Relaxed crystal structures

Tl4Sn3Se5 (P-3m1), relaxed in r2SCAN+rVV10:
{"group": "P-3m1", "cell": {"a": 4.304, "c": 21.731}, "sites": [["Sn", "1a", 0, 0, 0], ["Se", "2d", "1/3", "2/3", 0.0766], ["Tl", "2d", "2/3", "1/3", 0.1549], ["Tl", "2c", 0, 0, 0.2674], ["Se", "2d", "1/3", "2/3", 0.3458], ["Sn", "2d", "2/3", "1/3", 0.423], ["Se", "1b", 0, 0, 0.5]]}

Tl4Sn3Se5 (P1), relaxed in r2SCAN+rVV10:
{"group": "P1", "cell": {"a": 7.473, "b": 6.941, "c": 7.343, "alpha": 99.98, "beta": 97.63, "gamma": 98.02}, "sites": [["Sn", "1a", 0.765, 0.863, 0.412], ["Sn", "1a", 0.526, 0.7137, 0.8458], ["Sn", "1a", 0.3228, 0.1276, 0.5666], ["Tl", "1a", 0.1824, 0.9695, 0.0521], ["Tl", "1a", 0.2533, 0.6175, 0.2968], ["Tl", "1a", 0.8928, 0.3095, 0.7315], ["Tl", "1a", 0.6584, 0.2452, 0.1524], ["Se", "1a", 0.0722, 0.829, 0.6308], ["Se", "1a", 0.828, 0.6643, 0.0784], ["Se", "1a", 0.606, 0.5269, 0.5193], ["Se", "1a", 0.3151, 0.3829, 0.8928], ["Se", "1a", 1.0517, 0.2567, 0.3616]]}

Tl4Ge3Te5 (P1), relaxed in r2SCAN+rVV10:
{"group": "P1", "cell": {"a": 7.383, "b": 7.399, "c": 7.469, "alpha": 99.98, "beta": 95.95, "gamma": 96.06}, "sites": [["Ge", "1a", 0.765, 0.863, 0.412], ["Ge", "1a", 0.4911, 0.7054, 0.8547], ["Ge", "1a", 0.3094, 0.1519, 0.5249], ["Tl", "1a", 0.1557, 0.9634, 0.046], ["Tl", "1a", 0.279, 0.6286, 0.2675], ["Tl", "1a", 0.8686, 0.2721, 0.7445], ["Tl", "1a", 0.6018, 0.1759, 0.2077], ["Te", "1a", 0.0984, 0.8559, 0.6003], ["Te", "1a", 0.8084, 0.6719, 0.0766], ["Te", "1a", 0.6224, 0.5643, 0.5408], ["Te", "1a", 0.3212, 0.3625, 0.8676], ["Te", "1a", 0.0348, 0.2925, 0.3496]]}

MgZrRhTl (F-43m), relaxed in r2SCAN+rVV10:
{"group": "F-43m", "cell": {"a": 6.61}, "sites": [["Tl", "4a", 0, 0, 0], ["Zr", "4b", 0.5, 0.5, 0.5], ["Rh", "4c", 0.25, 0.25, 0.25], ["Mg", "4d", 0.75, 0.75, 0.75]]}

MgZrRhTl (F-43m), relaxed in r2SCAN+rVV10:
{"group": "F-43m", "cell": {"a": 6.702}, "sites": [["Mg", "4a", 0, 0, 0], ["Zr", "4b", 0.5, 0.5, 0.5], ["Rh", "4c", 0.25, 0.25, 0.25], ["Tl", "4d", 0.75, 0.75, 0.75]]}

LiTiPdTl (F-43m), relaxed in r2SCAN:
{"group": "F-43m", "cell": {"a": 6.38}, "sites": [["Tl", "4a", 0, 0, 0], ["Ti", "4b", 0.5, 0.5, 0.5], ["Pd", "4c", 0.25, 0.25, 0.25], ["Li", "4d", 0.75, 0.75, 0.75]]}

ScMgPtTl (F-43m), relaxed in r2SCAN:
{"group": "F-43m", "cell": {"a": 6.683}, "sites": [["Tl", "4a", 0, 0, 0], ["Sc", "4b", 0.5, 0.5, 0.5], ["Pt", "4c", 0.25, 0.25, 0.25], ["Mg", "4d", 0.75, 0.75, 0.75]]}
